Relaxed structures from a DFT study of these cases:
- Ru (P63/mmc)
- pseudomorphic Ru on Ir(111)

They can include metastable forms and reference structures, such as a clean host or a free molecule. Learned potentials proposed many of the starting structures, and made any amorphous part.

Whole layers (Ir8Ru), relaxed in r2SCAN+rVV10 with the first 2 atoms held:
9
Lattice="2.7111 0 0 1.3555 2.3478 0 0 0 37.5" pbc="T T F"
Ir 1.355 0.783 2
Ir 2.711 1.565 4.214
Ir 0 0 6.409
Ir 1.355 0.782 8.631
Ir 2.711 1.565 10.845
Ir 4.066 2.348 13.061
Ir 1.355 0.782 15.276
Ir 2.71 1.565 17.519
Ru 4.066 2.347 19.619

Whole layers (Ir8Ru), relaxed in r2SCAN+rVV10 with the first 2 atoms held:
9
Lattice="2.7111 0 0 1.3555 2.3478 0 0 0 37.5" pbc="T T F"
Ir 1.355 0.783 2
Ir 2.711 1.565 4.214
Ir 0 0 6.409
Ir 1.356 0.783 8.63
Ir 2.712 1.566 10.846
Ir 0.001 0.001 13.062
Ir 1.357 0.783 15.273
Ir 2.713 1.566 17.506
Ru 1.357 0.783 19.616

Whole layers (Ir8Ru), relaxed in PBEsol with the first 2 atoms held:
9
Lattice="2.7085 0 0 1.3542 2.3456 0 0 0 37.4648" pbc="T T F"
Ir 1.354 0.782 1.998
Ir 2.708 1.564 4.21
Ir 0.002 0.001 6.403
Ir 1.359 0.785 8.621
Ir 2.715 1.568 10.833
Ir 0.008 0.005 13.047
Ir 1.364 0.788 15.26
Ir 2.719 1.571 17.498
Ru 0.011 0.007 19.595

Whole layers (Ir8Ru), relaxed in rev-vdW-DF2 with the first 2 atoms held:
9
Lattice="2.7288 0 0 1.3644 2.3632 0 0 0 37.7456" pbc="T T F"
Ir 1.364 0.788 2.013
Ir 2.729 1.575 4.241
Ir 0 0 6.451
Ir 1.365 0.788 8.686
Ir 2.729 1.576 10.914
Ir 0 0 13.145
Ir 1.365 0.788 15.374
Ir 2.729 1.576 17.63
Ru 0 0 19.742

Whole layers (Ir8Ru), relaxed in RPBE with the first 2 atoms held:
9
Lattice="2.7481 0 0 1.374 2.3799 0 0 0 38.0126" pbc="T T F"
Ir 1.374 0.793 2.027
Ir 2.748 1.587 4.271
Ir 0.002 0.001 6.495
Ir 1.379 0.796 8.746
Ir 2.755 1.591 10.99
Ir 0.009 0.005 13.236
Ir 1.384 0.799 15.481
Ir 2.759 1.593 17.754
Ru 0.011 0.006 19.881

Whole layers (Ir8Ru2), relaxed in r2SCAN+rVV10 with the first 2 atoms held:
10
Lattice="2.7111 0 0 1.3555 2.3478 0 0 0 37.5" pbc="T T F"
Ir 1.355 0.783 2
Ir 2.711 1.565 4.214
Ir 2.711 0 6.407
Ir 1.355 0.782 8.63
Ir 2.71 1.565 10.844
Ir 4.065 2.347 13.055
Ir 1.354 0.782 15.266
Ir 2.71 1.565 17.501
Ru 4.065 2.348 19.713
Ru 1.354 0.782 21.76

Whole layers (Ir8Ru2), relaxed in r2SCAN+rVV10 with the first 2 atoms held:
10
Lattice="2.7111 0 0 1.3555 2.3478 0 0 0 37.5" pbc="T T F"
Ir 1.355 0.783 2
Ir 2.711 1.565 4.214
Ir 4.065 2.346 6.408
Ir 1.352 0.78 8.631
Ir 2.707 1.561 10.844
Ir 4.061 2.342 13.056
Ir 1.348 0.776 15.27
Ir 2.703 1.558 17.512
Ru 4.057 2.339 19.685
Ru 2.701 1.556 21.712

Whole layers (Ir8Ru2), relaxed in PBEsol with the first 2 atoms held:
10
Lattice="2.7085 0 0 1.3542 2.3456 0 0 0 37.4648" pbc="T T F"
Ir 1.354 0.782 1.998
Ir 2.708 1.564 4.21
Ir 4.06 2.344 6.402
Ir 1.349 0.778 8.621
Ir 2.702 1.558 10.832
Ir 4.054 2.338 13.043
Ir 1.344 0.773 15.253
Ir 2.697 1.553 17.494
Ru 4.05 2.334 19.66
Ru 2.696 1.552 21.683

Whole layers (Ir8Ru2), relaxed in rev-vdW-DF2 with the first 2 atoms held:
10
Lattice="2.7288 0 0 1.3644 2.3632 0 0 0 37.7456" pbc="T T F"
Ir 1.364 0.788 2.013
Ir 2.729 1.575 4.241
Ir 0 0 6.449
Ir 1.365 0.788 8.686
Ir 2.729 1.576 10.914
Ir 0.001 0.001 13.14
Ir 1.365 0.789 15.368
Ir 2.731 1.577 17.625
Ru 0.003 0.003 19.808
Ru 2.732 1.579 21.845

Whole layers (Ir8Ru2), relaxed in RPBE with the first 2 atoms held:
10
Lattice="2.7481 0 0 1.374 2.3799 0 0 0 38.0126" pbc="T T F"
Ir 1.374 0.793 2.027
Ir 2.748 1.587 4.271
Ir 0 0 6.493
Ir 1.374 0.793 8.746
Ir 2.748 1.586 10.989
Ir 0 0 13.232
Ir 1.374 0.793 15.474
Ir 2.749 1.587 17.749
Ru 0.001 0.001 19.949
Ru 2.75 1.588 22.003

Whole layers (Ir8Ru3), relaxed in r2SCAN+rVV10 with the first 2 atoms held:
11
Lattice="2.7111 0 0 1.3555 2.3478 0 0 0 37.5" pbc="T T F"
Ir 1.355 0.783 2
Ir 2.711 1.565 4.214
Ir 0.001 0.002 6.406
Ir 1.359 0.786 8.628
Ir 2.716 1.57 10.842
Ir 0.006 0.007 13.056
Ir 1.363 0.791 15.262
Ir 2.72 1.575 17.504
Ru 0.009 0.011 19.681
Ru 2.721 1.576 21.784
Ru 0.01 0.012 23.821

Whole layers (Ir8Ru3), relaxed in r2SCAN+rVV10 with the first 2 atoms held:
11
Lattice="2.7111 0 0 1.3555 2.3478 0 0 0 37.5" pbc="T T F"
Ir 1.355 0.783 2
Ir 2.711 1.565 4.214
Ir 0 0 6.407
Ir 1.355 0.783 8.629
Ir 2.711 1.566 10.844
Ir 2.711 0.001 13.059
Ir 1.355 0.783 15.266
Ir 2.709 1.565 17.512
Ru 2.709 0 19.669
Ru 2.71 1.565 21.824
Ru 1.353 0.782 23.899

Whole layers (Ir8Ru3), relaxed in PBEsol with the first 2 atoms held:
11
Lattice="2.7085 0 0 1.3542 2.3456 0 0 0 37.4648" pbc="T T F"
Ir 1.354 0.782 1.998
Ir 2.708 1.564 4.21
Ir 0.001 0.002 6.401
Ir 1.357 0.785 8.62
Ir 2.713 1.569 10.833
Ir 0.006 0.006 13.046
Ir 1.361 0.789 15.25
Ir 2.716 1.572 17.488
Ru 0.008 0.009 19.662
Ru 2.717 1.573 21.761
Ru 0.008 0.009 23.794

Whole layers (Ir8Ru3), relaxed in rev-vdW-DF2 with the first 2 atoms held:
11
Lattice="2.7288 0 0 1.3644 2.3632 0 0 0 37.7456" pbc="T T F"
Ir 1.364 0.788 2.013
Ir 2.729 1.575 4.241
Ir 0.002 0.002 6.449
Ir 1.368 0.791 8.685
Ir 2.733 1.581 10.915
Ir 0.006 0.007 13.144
Ir 1.372 0.796 15.365
Ir 2.737 1.585 17.622
Ru 0.009 0.01 19.81
Ru 2.739 1.586 21.922
Ru 0.01 0.011 23.97

Whole layers (Ir8Ru3), relaxed in RPBE with the first 2 atoms held:
11
Lattice="2.7481 0 0 1.374 2.3799 0 0 0 38.0126" pbc="T T F"
Ir 1.374 0.793 2.027
Ir 2.748 1.587 4.271
Ir 0.002 0.002 6.493
Ir 1.377 0.797 8.745
Ir 2.753 1.592 10.991
Ir 0.006 0.007 13.235
Ir 1.382 0.802 15.471
Ir 2.757 1.597 17.745
Ru 0.011 0.012 19.951
Ru 2.76 1.599 22.084
Ru 0.012 0.013 24.148

Whole layers (Ir8Ru), relaxed in r2SCAN+rVV10 with the first 2 atoms held:
9
Lattice="2.7111 0 0 1.3555 2.3478 0 0 0 37.5" pbc="T T F"
Ir 1.355 0.783 2
Ir 2.711 1.565 4.214
Ir 0 0 6.409
Ir 1.356 0.783 8.631
Ir 2.711 1.565 10.844
Ir 0 0 13.058
Ir 1.356 0.783 15.302
Ru 2.711 1.565 17.47
Ir 0 0 19.586

Whole layers (Ir8Ru), relaxed in r2SCAN+rVV10 with the first 2 atoms held:
9
Lattice="2.7111 0 0 1.3555 2.3478 0 0 0 37.5" pbc="T T F"
Ir 1.355 0.783 2
Ir 2.711 1.565 4.214
Ir 0.003 0.002 6.408
Ir 1.362 0.787 8.629
Ir 2.721 1.571 10.844
Ir 0.013 0.007 13.058
Ir 1.371 0.791 15.304
Ru 2.728 1.575 17.452
Ir 1.373 0.793 19.568

Whole layers (Ir8Ru), relaxed in PBEsol with the first 2 atoms held:
9
Lattice="2.7085 0 0 1.3542 2.3456 0 0 0 37.4648" pbc="T T F"
Ir 1.354 0.782 1.998
Ir 2.708 1.564 4.21
Ir 0 0 6.403
Ir 1.354 0.782 8.621
Ir 2.708 1.563 10.832
Ir 4.062 2.345 13.044
Ir 1.353 0.781 15.284
Ru 2.707 1.563 17.448
Ir 4.061 2.345 19.559

Whole layers (Ir8Ru), relaxed in rev-vdW-DF2 with the first 2 atoms held:
9
Lattice="2.7288 0 0 1.3644 2.3632 0 0 0 37.7456" pbc="T T F"
Ir 1.364 0.788 2.013
Ir 2.729 1.575 4.241
Ir 0 0 6.451
Ir 1.365 0.788 8.686
Ir 2.729 1.576 10.913
Ir 0 0 13.142
Ir 1.364 0.788 15.4
Ru 2.729 1.575 17.578
Ir 0 0 19.706

Whole layers (Ir8Ru), relaxed in RPBE with the first 2 atoms held:
9
Lattice="2.7481 0 0 1.374 2.3799 0 0 0 38.0126" pbc="T T F"
Ir 1.374 0.793 2.027
Ir 2.748 1.587 4.271
Ir 0 0 6.494
Ir 1.374 0.793 8.746
Ir 2.748 1.587 10.989
Ir 0 0 13.233
Ir 1.374 0.793 15.508
Ru 2.748 1.586 17.703
Ir 1.374 2.38 19.847
